Relaxed surfaces of Ti3Nb2Zn2N4 (R-3m)

Miller indices refer to the conventional cell with roughly a = 3.0 Å, c = 49.1 Å. A slab's termination, or an adsorbate's site, needn't be the most stable one. Unless it was free, the lattice is the bulk crystal's, which may come from another functional.

A (0001) slab (4 N, 2 Nb, 3 Ti and 2 Zn atoms), relaxed in r2SCAN:
11
Lattice="2.9911 0 0 -1.4955 2.5904 0 0 0 29.2143" pbc="T T F"
Zn 0 0 7.457
Nb 1.496 0.863 9.648
N 0 1.727 10.953
Ti 0 0 12.151
N 1.496 0.863 13.366
Ti 0 1.727 14.607
N 0 0 15.848
Ti 1.496 0.863 17.063
N 0 1.727 18.261
Nb 0 0 19.566
Zn 1.496 0.863 21.757
